Relaxed surfaces of TaPt2 (Immm)

Miller indices refer to the conventional cell with roughly a = 2.8 Å, b = 8.5 Å, c = 4.0 Å. A slab's termination, or an adsorbate's site, needn't be the most stable one. Unless it was free, the lattice is the bulk crystal's, which may come from another functional.

A (101) slab (14 Pt and 7 Ta atoms), relaxed in r2SCAN:
21
Lattice="4.8365 0 0 -2.4183 4.2665 0 0 0 28.6776" pbc="T T F"
Ta 1.119 0 7.443
Pt 3.544 1.368 7.407
Pt 1.125 2.898 7.407
Ta 3.396 0 9.68
Pt 0.897 1.365 9.723
Pt -1.521 2.902 9.723
Pt 3.928 1.394 12.043
Pt 1.51 2.872 12.043
Ta 1.522 0 12.059
Ta 4.694 0 14.339
Pt 2.275 1.395 14.339
Pt -0.143 2.871 14.339
Ta 3.028 0 16.619
Pt 0.622 1.394 16.634
Pt 3.041 2.872 16.634
Ta 1.154 0 18.998
Pt 3.653 1.365 18.955
Pt 1.235 2.902 18.955
Ta 3.432 0 21.235
Pt 1.007 1.368 21.27
Pt -1.411 2.898 21.27

A (010) slab (8 Pt and 4 Ta atoms), relaxed in r2SCAN:
12
Lattice="2.8334 0 0 0 3.9197 0 0 0 30.4901" pbc="T T F"
Pt 0 0 7.494
Ta 1.417 1.96 8.867
Pt 0 0 10.282
Pt 1.417 1.96 11.716
Ta 0 0 13.11
Pt 1.417 1.96 14.504
Pt 0 0 15.986
Ta 1.417 1.96 17.381
Pt 0 0 18.774
Pt 1.417 1.96 20.208
Ta 0 0 21.623
Pt 1.417 1.96 22.996

A (031) slab (14 Pt and 7 Ta atoms), relaxed in r2SCAN:
21
Lattice="2.8334 0 0 1.4167 7.2645 0 0 0 28.7562" pbc="T T F"
Pt 2.833 1.686 7.4
Pt 2.833 6.477 7.47
Ta 1.417 4.047 7.645
Ta 1.417 7.244 9.728
Pt 1.417 2.372 9.783
Pt 2.833 4.838 9.814
Pt 1.417 0.755 12.033
Ta 2.833 3.163 12.077
Pt 1.417 5.586 12.121
Pt 2.833 1.484 14.388
Pt 1.417 3.941 14.368
Ta 2.833 6.345 14.378
Pt 1.417 7.104 16.635
Ta 1.417 2.262 16.68
Pt 2.833 4.671 16.723
Pt 1.417 0.588 18.943
Pt 2.833 3.054 18.974
Ta 1.417 5.446 19.028
Ta 2.833 1.379 21.111
Pt 2.833 6.213 21.286
Pt 1.417 3.739 21.356

A (051) slab (20 Pt and 10 Ta atoms), relaxed in r2SCAN:
30
Lattice="2.8334 0 0 1.4167 10.6878 0 0 0 29.9764" pbc="T T F"
Pt 2.833 2.185 7.506
Ta 2.833 10.603 8.165
Pt 1.417 8.252 8.385
Pt 2.833 5.863 8.951
Ta 1.417 3.496 9.51
Pt 2.833 1.142 10.129
Pt 2.833 9.408 10.582
Ta 1.417 7.058 11.017
Pt 2.833 4.725 11.563
Pt 1.417 2.38 12.184
Ta 1.417 10.674 12.656
Pt 2.833 8.304 13.117
Pt 1.417 5.939 13.699
Ta 2.833 3.604 14.223
Pt 1.417 1.248 14.724
Pt 1.417 9.533 15.253
Ta 2.833 7.177 15.753
Pt 1.417 4.843 16.278
Pt 2.833 2.478 16.859
Ta 1.417 0.108 17.32
Pt 1.417 8.402 17.793
Pt 2.833 6.057 18.413
Ta 1.417 3.724 18.96
Pt 2.833 1.374 19.394
Pt 2.833 9.64 19.848
Ta 1.417 7.285 20.466
Pt 2.833 4.919 21.026
Pt 1.417 2.53 21.591
Ta 2.833 0.179 21.811
Pt 2.833 8.597 22.47
